Relaxed structures from a DFT study of HfF4 adsorbed on bare α-MoO3(010)

They can include metastable forms and reference structures, such as a clean host or a free molecule. Learned potentials proposed many of the starting structures, and made any amorphous part.

A slab (F4HfMo18O54), relaxed in r2SCAN+rVV10 with the first 27 atoms held:
77
Lattice="11.0355 0 0 0 11.7096 0 0 0 27" pbc="T T F"
O 2.753 3.767 5
O 6.432 3.767 5
O 10.111 3.767 5
O 2.753 7.671 5
O 6.432 7.671 5
O 10.111 7.671 5
O 2.753 11.574 5
O 6.432 11.574 5
O 10.111 11.574 5
Mo 2.754 3.602 6.657
Mo 6.432 3.602 6.657
Mo 10.111 3.602 6.657
Mo 2.754 7.505 6.657
Mo 6.432 7.505 6.657
Mo 10.111 7.505 6.657
Mo 2.754 11.409 6.657
Mo 6.432 11.409 6.657
Mo 10.111 11.409 6.657
O 2.754 1.868 6.876
O 6.432 1.868 6.876
O 10.111 1.868 6.876
O 2.754 5.771 6.876
O 6.432 5.771 6.876
O 10.111 5.771 6.876
O 2.754 9.674 6.876
O 6.432 9.674 6.876
O 10.111 9.674 6.876
O 0.915 0 7.225
O 0.915 3.899 7.193
O 4.592 3.901 7.189
O 8.273 3.901 7.189
O 0.915 7.806 7.206
O 4.59 7.805 7.188
O 8.275 7.805 7.188
O 4.588 11.702 7.184
O 8.276 11.701 7.183
O 2.748 3.9 9.025
O 6.432 3.888 9.027
O 10.116 3.9 9.025
O 2.755 7.799 9.03
O 6.432 7.807 9.01
O 10.11 7.799 9.03
O 2.748 11.703 9.032
O 6.432 11.707 9.029
O 10.117 11.703 9.031
O 0.915 2.03 9.349
O 4.582 2.022 9.32
O 8.282 2.022 9.32
O 0.915 5.942 9.335
O 4.594 5.925 9.335
O 8.27 5.925 9.335
O 0.914 9.815 9.33
O 4.595 9.84 9.369
O 8.27 9.84 9.368
Mo 0.915 0.302 9.525
Mo 0.914 8.089 9.542
Mo 4.598 0.29 9.584
Mo 8.267 0.29 9.583
Mo 0.915 4.207 9.561
Mo 4.594 4.191 9.563
Mo 8.271 4.191 9.562
Mo 4.599 8.101 9.575
Mo 8.265 8.101 9.575
O 0.913 0.097 11.202
O 4.633 0.18 11.24
O 8.232 0.18 11.239
O 0.914 4.04 11.216
O 4.592 4.026 11.219
O 8.273 4.026 11.218
O 0.914 7.931 11.222
O 4.649 7.901 11.223
O 8.214 7.901 11.222
F 2.615 9.877 11.877
F 10.248 9.875 11.877
Hf 0.913 9.909 12.789
F 0.914 8.481 14.021
F 0.911 11.36 13.993

A slab (F4HfMo18O54), relaxed in r2SCAN+rVV10 with the first 27 atoms held:
77
Lattice="11.0355 0 0 0 11.7096 0 0 0 27" pbc="T T F"
O 2.753 3.767 5
O 6.432 3.767 5
O 10.111 3.767 5
O 2.753 7.671 5
O 6.432 7.671 5
O 10.111 7.671 5
O 2.753 11.574 5
O 6.432 11.574 5
O 10.111 11.574 5
Mo 2.754 3.602 6.657
Mo 6.432 3.602 6.657
Mo 10.111 3.602 6.657
Mo 2.754 7.505 6.657
Mo 6.432 7.505 6.657
Mo 10.111 7.505 6.657
Mo 2.754 11.409 6.657
Mo 6.432 11.409 6.657
Mo 10.111 11.409 6.657
O 2.754 1.868 6.876
O 6.432 1.868 6.876
O 10.111 1.868 6.876
O 2.754 5.771 6.876
O 6.432 5.771 6.876
O 10.111 5.771 6.876
O 2.754 9.674 6.876
O 6.432 9.674 6.876
O 10.111 9.674 6.876
O 0.913 3.902 7.191
O 4.593 3.903 7.186
O 8.273 3.902 7.19
O 0.912 7.804 7.209
O 4.593 7.801 7.187
O 8.274 7.804 7.209
O 0.913 11.704 7.192
O 4.593 11.706 7.19
O 8.273 11.704 7.192
O 2.758 3.9 9.019
O 6.428 3.9 9.018
O 2.751 7.801 9.021
O 6.435 7.801 9.022
O 10.111 7.804 9.039
O 2.755 11.7 9.023
O 6.431 11.7 9.022
O 10.111 11.698 9.046
O 10.111 3.9 9.054
O 0.913 2.03 9.34
O 4.593 2.029 9.342
O 8.273 2.03 9.34
O 0.922 5.932 9.34
O 4.593 5.938 9.338
O 8.265 5.933 9.339
O 0.92 9.82 9.34
O 4.593 9.823 9.336
O 8.266 9.82 9.339
Mo 0.924 8.091 9.544
Mo 8.263 8.091 9.543
Mo 0.916 0.297 9.573
Mo 4.593 0.294 9.562
Mo 8.27 0.297 9.573
Mo 0.917 4.197 9.579
Mo 4.593 4.198 9.562
Mo 8.269 4.197 9.579
Mo 4.593 8.091 9.568
O 0.955 0.141 11.227
O 4.594 0.123 11.217
O 8.231 0.141 11.227
O 0.973 4.027 11.23
O 4.594 4.036 11.218
O 8.213 4.028 11.23
O 0.931 7.917 11.22
O 4.59 7.939 11.225
O 8.258 7.917 11.219
F 10.112 6.172 11.945
F 10.112 9.587 12.06
Hf 10.113 7.849 12.9
F 0.532 7.808 14.098
F 8.657 7.808 14.096
